Relaxed structures: amorphous Si57Mg43 oxynitride with 43% N

A learned potential made each cell by melting and quenching, and DFT then relaxed it at 0 K.

A cell of the glass, with its volume free (Mg18N24O32Si25), relaxed in r2SCAN+rVV10:
99
Lattice="10.4182 0 0 0 10.4182 0 0 0 10.4182" pbc="T T T"
Si 7.017 9.09 0.11
Mg 1.873 3.481 0.197
O 8.458 8.375 0.193
O 9.237 5.578 0.391
O 1.306 6.827 0.364
O 7.231 0.242 0.517
Mg 5.156 5.869 0.47
N 2.088 1.387 0.593
O 5.8 3.816 0.633
Mg 7.608 4.522 0.73
O 9.35 1.712 0.79
Mg 10.312 8.388 1.007
Mg 8.106 6.918 1.431
O 6.195 8.404 1.438
O 3.969 6.956 1.536
O 3.84 9.563 1.475
Si 8.373 0.689 1.592
O 3.335 4.088 1.678
Si 3.185 0.687 1.778
Si 4.767 3.326 1.777
Mg 2.229 5.987 1.847
N 4.62 1.63 1.884
O 0.835 4.112 1.932
Mg 0.445 1.116 1.982
O 6.698 5.731 2.189
Si 4.717 8.241 2.156
N 9.492 10.049 2.275
O 8.366 3.933 2.519
O 7.416 1.336 2.754
Si 9.96 3.87 2.89
N 9.594 7.349 2.882
N 2.182 0.858 3.137
Si 5.848 1.577 3.112
Mg 2.093 3.012 3.244
N 5.751 3.367 3.27
Si 7.031 4.611 3.343
O 10.304 2.433 3.537
Si 9.443 8.932 3.538
O 1.681 6.541 3.698
O 4.769 8.019 3.77
O 10.045 4.929 4.144
Si 0.08 6.546 4.075
O 0.707 9.086 4.105
N 5.53 0.343 4.219
N 7.994 8.924 4.456
Si 1.654 10.407 4.489
Mg 2.92 7.88 4.57
O 3.157 3.639 4.657
N 7.122 5.133 4.917
Mg 6.668 7.197 4.957
Si 7.08 10.213 4.955
Mg 9.506 1.833 5.304
Mg 5.296 4.038 5.255
O 0.616 0.741 5.473
N 2.976 9.919 5.508
Si 4.555 0.08 5.627
N 7.648 1.231 5.691
N 10.168 6.878 5.809
Mg 8.932 4.848 5.972
Si 2.772 3.975 6.181
O 2.685 7.126 6.286
N 6.091 9.691 6.433
N 1.386 4.853 6.643
N 4.834 1.428 6.741
Si 1.253 6.544 6.705
O 9.79 3.125 6.753
N 4.167 4.659 6.789
Si 6.585 1.041 6.992
Mg 1.53 0.427 7.075
N 2.233 2.546 7.136
N 6.18 6.981 7.236
Si 9.452 7.281 7.433
Si 0.764 3.518 7.547
Mg 4.064 6.738 7.642
O 8.359 8.496 7.562
Si 6.658 8.554 7.683
Si 3.634 1.846 7.932
N 8.704 5.761 7.997
N 0.611 7.332 8.121
O 6.279 4.36 8.168
Si 6.966 5.873 8.33
O 7.253 1.377 8.396
Si 4.602 4.295 8.367
O 2.97 0.408 8.614
O 0.445 0.987 8.659
O 3.121 7.899 8.912
N 4.306 2.799 9.093
Mg 9.184 1.886 9.193
N 0.46 3.917 9.157
N 6.047 9.074 9.165
O 4.114 5.51 9.291
Si 9.43 4.789 9.411
Mg 6.387 2.72 9.469
Si 1.611 7.783 9.504
O 8.265 3.588 9.578
Si 1.541 0.421 9.728
Mg 4.088 9.345 9.658
O 6.804 6.169 9.922
N 1.233 9.295 10.175

A cell of the glass, with its volume free (Mg19N24O31Si24), relaxed in r2SCAN+rVV10:
98
Lattice="10.5222 0 0 0 10.5222 0 0 0 10.5222" pbc="T T T"
O 4.045 5.427 0.146
Si 4.408 1.954 0.208
N 5.843 3.153 0.282
Si 4.451 7.168 0.267
Si 7.397 7.415 0.3
O 8.407 6.043 0.427
N 8.358 0.909 0.789
O 0.404 1.912 0.879
Mg 2.124 5.598 0.894
N 5.944 6.868 0.997
Si 0.436 3.543 1.082
N 7.8 8.704 1.247
N 3.117 7.513 1.251
Mg 2.962 9.627 1.377
N 9.53 4.033 1.74
Si 8.717 9.982 1.701
N 3.936 1.731 1.767
Mg 7.479 2.747 1.751
Mg 5.411 5.072 2.01
Si 8.548 5.355 1.98
O 10.249 9.487 2.031
O 1.679 3.828 2.117
N 4.811 9.633 2.133
Mg 6.207 8.387 2.537
O 1.388 6.386 2.621
Si 4.808 0.626 2.716
O 1.944 0.089 2.817
Mg 2.278 2.102 2.819
N 7.213 4.593 2.765
Si 2.933 7.028 2.902
Mg 0.016 7.753 2.858
O 6.299 1.402 3.044
O 9.029 6.565 2.961
O 8.552 0.066 3.307
N 4.025 5.771 3.443
Mg 0.525 4.796 3.515
Mg 0.116 0.202 3.623
Si 7.483 1.017 4.121
N 2.757 8.226 4.106
O 0.374 2.106 4.202
Si 2.65 9.957 4.154
O 3.878 3.122 4.28
Si 7.848 4.22 4.339
N 3.994 0.497 4.351
N 8.116 2.521 4.511
O 6.349 8.095 4.541
Si 3.407 4.682 4.639
N 9.511 4.556 4.873
O 0.203 7.403 4.916
O 1.838 4.788 4.955
Mg 8.916 6.631 4.995
Mg 5.429 6.432 5.059
Si 9.754 2.836 5.164
Si 3.974 1.827 5.346
O 6.986 5.201 5.338
N 1.333 9.911 5.287
N 7.103 0.092 5.447
Si 1.544 8.188 5.437
Si 6.887 8.957 5.826
O 4.215 5.014 6.027
O 5.269 1.871 6.408
O 2.795 2.138 6.378
N 8.234 8.036 6.397
Mg 1.158 1.065 6.559
Mg 0.959 5.589 6.568
N 9.932 2.288 6.74
O 2.117 7.264 6.67
Si 6.425 0.707 6.904
O 5.615 6.931 7.049
Mg 6.65 5.084 7.255
N 5.901 9.532 7.277
Mg 3.894 3.462 7.389
Mg 3.667 6.34 7.572
Si 8.689 2.593 7.86
O 8.221 4.192 7.946
O 2.227 4.591 7.913
Si 8.614 7.507 7.895
O 2.063 10.324 7.892
N 7.414 1.482 7.974
O 9.818 6.497 8.138
Si 5.829 8.069 8.226
O 5.165 4.696 8.411
O 1.331 2.074 8.801
Mg 3.789 9.911 8.912
N 7.364 7.653 9.052
Si 1.439 0.464 9.207
Si 1.913 3.557 9.168
N 4.456 7.909 9.234
Mg 9.429 4.916 9.44
O 9.262 2.606 9.47
O 10.387 0.137 9.559
N 3.507 3.067 9.675
O 4.997 0.744 9.774
Mg 6.864 1.252 9.866
Si 4.829 4.163 9.888
N 0.879 4.431 10.2
O 2.463 0.002 10.331
Si 9.714 1.349 10.428

A cell of the glass, with its volume free (Mg19N24O33Si25), relaxed in r2SCAN+rVV10:
101
Lattice="10.5528 0 0 0 10.5528 0 0 0 10.5528" pbc="T T T"
N 6.862 0.949 0.002
Si 6.12 10.041 0.047
Si 4.189 7.904 0.091
Mg 2.778 0.069 0.163
O 4.038 1.725 0.154
Si 1.284 2.732 0.514
O 10.196 2.993 0.486
Mg 3.623 5.008 0.668
N 0.368 5.896 0.721
O 5.542 7.042 0.727
Si 8.735 3.52 0.926
Si 6.935 7.857 0.938
O 1.384 1.196 1.077
Mg 5.76 2.348 1.07
Mg 1.177 7.706 1.099
O 8.369 7.322 1.418
N 3.091 8.38 1.356
N 2.222 3.793 1.453
O 5.248 4.331 1.54
N 6.46 9.344 1.608
Mg 8.025 0.531 1.74
O 8.002 2.526 1.992
O 8.931 4.784 2.025
O 9.595 9.648 2.056
Si 10.39 5.599 2.247
Mg 0.621 0.341 2.604
Si 9.037 8.231 2.688
O 4.945 2.311 3.026
N 10.525 7.268 3.009
Si 3.332 8.878 2.969
Si 2.101 3.835 3.102
Si 5.02 3.92 3.077
O 2.491 10.267 3.116
Si 6.548 9.423 3.354
N 0.631 4.679 3.535
N 7.137 0.412 3.622
Mg 8.121 3.721 3.603
O 3.57 4.606 3.677
N 7.695 8.191 3.741
Mg 3.653 1.135 3.827
N 4.872 9.047 3.795
O 2.157 2.442 3.921
O 6.253 4.436 4.048
N 10.084 0.977 4.17
N 2.743 7.784 4.276
Si 1.01 7.553 4.427
Mg 7.136 6.4 4.471
Si 8.347 0.932 4.638
O 8.799 5.371 4.644
O 0.552 9.021 4.924
Si 10.338 5.075 5.067
Si 4.346 8.03 5.107
Mg 0.825 2.255 5.293
N 8.124 2.482 5.291
Si 10.337 10.371 5.395
O 0.658 6.411 5.541
N 5.37 6.703 5.457
Mg 4.015 5.127 5.616
O 3.67 0.709 5.796
Mg 6.454 3.385 5.843
N 8.727 10.264 5.835
O 4.59 3.271 6.063
N 10.383 3.879 6.251
O 0.859 0.458 6.45
Mg 2.415 9.689 6.35
Si 3.613 2.109 6.602
Si 8.946 3.056 6.71
O 2.136 2.692 6.756
N 4.327 8.608 6.766
Si 5.676 7.405 7.053
Si 7.967 9.823 7.228
O 7.614 3.781 7.408
O 3.111 5.422 7.385
N 7.161 8.253 7.359
O 1.31 8.56 7.507
O 6.872 0.386 7.711
Mg 1.35 4.179 7.766
O 9.414 2.02 7.904
Mg 5.011 10.246 7.918
O 4.097 1.664 8.14
N 5.714 6.093 8.147
Mg 0.735 1.453 8.23
Mg 2.055 6.955 8.175
N 9.221 9.299 8.371
Si 4.219 5.577 8.636
O 0.647 5.713 8.591
Si 0.36 9.166 8.687
Si 8.162 7.969 8.758
Mg 7.379 5.07 8.851
Mg 7.685 1.892 8.962
N 8.719 6.505 9.265
O 1.195 10.418 9.284
Si 3.519 2.568 9.45
N 1.835 2.794 9.415
O 4.278 4.067 9.401
Si 10.326 6.349 9.778
N 3.438 6.628 9.764
O 0.429 7.978 9.849
N 4.639 9.457 9.915
O 7.194 8.616 10.006
O 7.789 3.686 10.188

A cell of the glass, with its volume free (Mg18N24O32Si25), relaxed in r2SCAN+rVV10:
99
Lattice="10.5565 0 0 0 10.5565 0 0 0 10.5565" pbc="T T T"
O 4.305 9.946 0.329
Si 5.808 10.548 0.283
Si 0.809 3.511 0.41
N 1.748 7.991 0.397
Mg 2.561 0.439 0.469
Si 5.977 2.899 0.511
N 7.63 3.092 0.49
Mg 3.849 8.025 0.506
N 1.647 5.053 0.736
Si 0.6 9.053 1.22
O 9.12 5.853 1.366
Mg 8.954 3.929 1.761
Mg 8.07 9.541 1.832
O 6.403 0.287 1.857
O 5.272 2.574 1.968
O 0.433 3.453 2.066
N 9.807 8.439 2.053
N 1.662 10.095 2.104
Si 1.348 4.861 2.473
Si 9.755 6.822 2.522
O 3.963 8.126 2.462
Si 5.387 1.221 2.883
Si 3.017 9.402 2.86
N 4.038 0.178 3.202
O 2.729 4.355 3.196
N 0.584 6.128 3.246
O 8.391 3.952 3.665
O 8.488 6.83 3.681
O 7.797 9.473 3.935
O 8.645 1.402 3.995
Mg 7.092 5.328 4.194
O 5.289 4.545 4.3
Mg 1.306 0.077 4.438
Mg 4.449 7.872 4.415
O 2.438 8.912 4.351
N 5.664 1.503 4.519
Si 3.692 4.741 4.459
Si 9.165 2.866 4.592
Si 7.766 7.955 4.589
O 0.193 2.998 4.742
O 6.321 7.246 4.746
O 3.402 6.279 4.828
Mg 1.588 7.138 4.788
Si 4.425 0.357 4.89
Si 8.47 0.108 4.954
N 10.057 10.263 5.457
Mg 5.702 3.155 5.608
O 3.311 3.551 5.626
N 4.987 9.473 5.697
N 2.991 0.786 5.769
O 8.379 8.17 6.073
N 8.57 2.895 6.243
O 7.348 5.279 6.206
Mg 0.906 4.001 6.256
N 7.502 0.261 6.417
N 0.413 7.653 6.377
Si 9.886 8.872 6.482
Si 2.845 2.256 6.57
Mg 6.325 6.843 6.746
O 9.944 5.151 6.94
Si 6.101 9.883 6.882
Si 8.464 4.453 7.007
N 1.976 5.562 7.095
Mg 10.246 1.039 7.217
Si 7.648 1.801 7.254
Mg 3.347 9.827 7.288
N 1.266 2.293 7.356
N 6.177 2.56 7.47
Si 0.524 6.357 7.451
O 4.807 6.019 7.639
Si 3.228 6.446 7.845
O 6.426 8.551 7.833
O 2.933 8.06 7.908
O 5.135 0.131 7.977
O 9.928 9.59 7.966
N 3.606 2.381 8.165
Si 5.148 1.738 8.469
N 8.651 1.604 8.648
O 8.037 4.313 8.595
Si 2.085 1.809 8.798
O 2.146 0.145 8.899
N 0.3 6.688 9.111
Mg 1.013 8.894 9.052
O 7.626 6.827 9.222
Mg 5.907 5.588 9.339
O 3.021 6.035 9.495
Si 6.676 8.126 9.475
Mg 8.916 10.315 9.498
Si 8.586 3.024 9.644
Mg 9.185 5.811 9.928
N 5.571 1.528 10.103
N 10.007 3.753 10.106
Mg 3.284 4.123 10.141
O 5.387 7.391 10.108
Si 1.55 6.464 10.262
N 7.146 9.524 10.35
N 1.987 2.413 10.392
O 5.174 4.177 10.429
O 10.498 9.959 10.555

A cell of the glass, with its volume free (Mg19N24O31Si24), relaxed in r2SCAN+rVV10:
98
Lattice="10.3839 0 0 0 10.3839 0 0 0 10.3839" pbc="T T T"
N 6.617 1.806 0.108
O 5.274 8.608 0.293
Si 6.836 5.326 0.378
O 3.728 0.544 0.518
O 1.691 4.53 1.034
O 7.604 9.762 1.046
Mg 5.522 0.039 1.315
Mg 9.063 0.763 1.355
N 6.507 6.563 1.461
O 0.392 10.082 1.474
Mg 2.052 0.844 1.551
N 6.376 4.141 1.567
Si 6.735 2.476 1.697
Mg 3.596 3.888 1.714
Si 5.269 7.754 1.694
O 3.756 7.265 1.968
O 8.34 2.499 2.194
Si 7.598 9.012 2.547
Si 1.215 4.881 2.611
N 5.86 1.543 2.849
Si 6.759 5.384 2.769
N 5.903 8.869 2.837
O 3.194 2.164 2.879
N 0.537 6.365 2.932
N 8.66 7.816 2.948
N 0.334 3.482 3.074
Mg 2.178 7.534 3.121
Mg 10.112 9.242 3.172
N 8.348 5.034 3.341
O 8.443 10.304 3.259
Si 9.074 3.43 3.431
N 2.786 4.762 3.382
Si 9.365 6.478 3.61
Si 4.48 1.632 3.864
N 5.587 5.602 3.929
O 1.461 9.172 3.951
Si 3.862 5.674 4.241
Mg 1.906 2.974 4.3
N 3.697 0.219 4.546
Mg 7.308 0.748 4.516
Mg 4.823 8.691 4.522
O 3.333 7.201 4.656
O 0.87 1.153 4.817
N 8.702 2.524 4.885
Si 2.064 10.303 4.921
O 9.471 6.667 5.275
N 5.06 2.448 5.378
Si 5.856 5.866 5.641
Si 9.895 1.633 5.742
N 4.22 5.176 5.89
N 5.79 7.482 5.895
O 6.17 10.087 5.891
O 9.009 0.277 6.069
Mg 7.033 3.064 6.082
N 2.489 3.036 6.312
Si 4.072 3.528 6.32
O 0.608 4.879 6.34
O 6.974 4.964 6.351
Mg 4.46 0.649 6.487
O 2.142 9.906 6.509
Si 10.319 6.362 6.61
Mg 2.972 6.599 6.724
Si 6.438 8.69 6.774
N 1.102 7.472 7.09
O 8.064 8.542 7.073
Si 1.177 3.584 7.223
N 0.095 2.199 7.257
Si 8.827 9.882 7.501
Si 1.403 9.004 7.697
O 4.736 3.618 7.872
O 9.282 6.06 7.936
O 7.497 2.84 8.046
Mg 7.738 4.794 8.105
O 5.722 8.813 8.209
N 10.354 9.921 8.275
O 4.061 0.883 8.36
O 7.778 0.275 8.522
O 1.215 4.144 8.747
N 3.58 6.19 8.682
Si 0.22 1.253 8.761
Si 4.499 4.862 8.982
N 2.399 9.142 9.09
Mg 4.174 8.063 9.173
Si 7.83 1.803 9.27
O 6.122 5.266 9.286
Si 2.94 0.359 9.435
Mg 4.875 2.237 9.469
Si 9.336 6.61 9.524
N 1.622 1.416 9.715
O 8.671 8.032 9.709
Mg 7.008 9.007 9.711
Mg 1.939 5.676 9.757
N 9.422 1.863 9.883
O 0.434 6.822 10.087
O 4.105 3.895 10.241
O 8.408 5.339 10.152
Mg 0.31 8.848 10.282
Mg 0.649 3.214 10.381

A cell of the glass, with its volume free (Mg18N24O32Si25), relaxed in r2SCAN+rVV10:
99
Lattice="10.4385 0 0 0 10.4385 0 0 0 10.4385" pbc="T T T"
Si 4.75 10.348 0.002
O 3.172 4.397 0.092
N 0.689 3.278 0.448
Si 8.031 6.422 0.373
N 0.81 0.292 0.516
N 8.641 4.853 0.498
O 4.551 7.013 0.54
Si 7.298 0.865 0.634
N 3.346 9.66 0.736
O 8.446 10.144 0.827
Si 0.153 7.483 0.968
O 5.826 0.331 1.223
Mg 6.98 3.95 1.164
Si 10.074 4.391 1.243
Si 9.981 10.201 1.456
Si 3.754 4.007 1.561
O 5.229 4.551 1.712
N 0.48 5.933 1.688
N 7.499 2.092 1.792
Mg 1.388 1.855 1.911
N 7.407 6.99 1.869
O 3.496 2.485 2.103
O 2.588 7.43 2.211
N 10.22 8.655 2.177
Mg 5.243 6.74 2.272
Si 3.372 8.927 2.321
O 9.886 0.96 2.582
O 9.901 3.472 2.679
O 2.798 4.816 2.729
Mg 5.48 1.726 2.849
Si 1.784 6.12 2.777
Si 8.803 2.223 2.874
O 4.83 8.577 2.925
Mg 8.315 8.478 3.021
O 7.633 4.464 3.072
Si 7.449 6.029 3.286
N 2.586 9.727 3.588
O 1.573 1.792 4.018
O 5.996 6.181 4.032
Mg 0.945 8.597 4.015
Mg 3.07 3.151 4.087
O 8.424 6.899 4.34
N 1.282 6.483 4.35
N 8.404 1.933 4.523
N 5.052 3.066 4.609
O 8.411 9.608 4.624
N 5.924 0.555 4.671
Mg 7.017 3.605 4.691
Mg 4.627 9.43 4.741
Si 2.212 0.432 4.776
Si 7.549 0.507 5.024
Mg 9.876 5.838 5.077
Mg 10.38 1.739 5.172
Si 4.961 1.69 5.646
O 8.451 4.63 5.607
N 2.414 4.015 5.75
Si 2.029 5.708 5.697
N 0.853 10.247 5.743
N 3.475 0.827 5.8
Mg 6.524 6.768 5.761
O 3.581 6.201 6.037
O 5.247 8.19 6.15
Mg 4.539 4.268 6.341
Mg 9.391 9.648 6.529
O 2.625 8.428 6.554
O 7.694 0.25 6.723
O 10.291 3.094 6.657
N 0.709 5.549 6.814
Si 3.967 7.559 6.936
Si 1.3 3.894 7.021
Si 8.859 3.903 6.957
O 6.149 5.32 7.076
N 5.175 2.338 7.238
Si 1.43 9.355 7.196
O 7.915 2.675 7.338
O 0.098 8.385 7.471
Mg 3.275 1.368 7.9
Si 8.116 1.207 8.028
O 9.624 0.741 8.216
O 8.547 4.993 8.157
N 1.853 3.058 8.392
Mg 10.417 6.619 8.438
Si 6.861 5.127 8.533
N 4.148 7.146 8.507
N 1.989 10.198 8.567
Si 5.664 2.217 8.857
Mg 0.608 1.513 9.289
O 6.191 3.809 9.327
N 7.131 1.302 9.399
O 1.293 5.576 9.438
N 6.829 6.535 9.526
N 4.427 1.352 9.633
Si 5.335 7.497 9.648
O 5.619 9.127 9.708
Si 1.708 4.044 9.781
Mg 2.89 6.579 10.015
Si 1.904 9.676 10.195
O 9.378 7.314 10.284
O 1.352 8.066 10.363
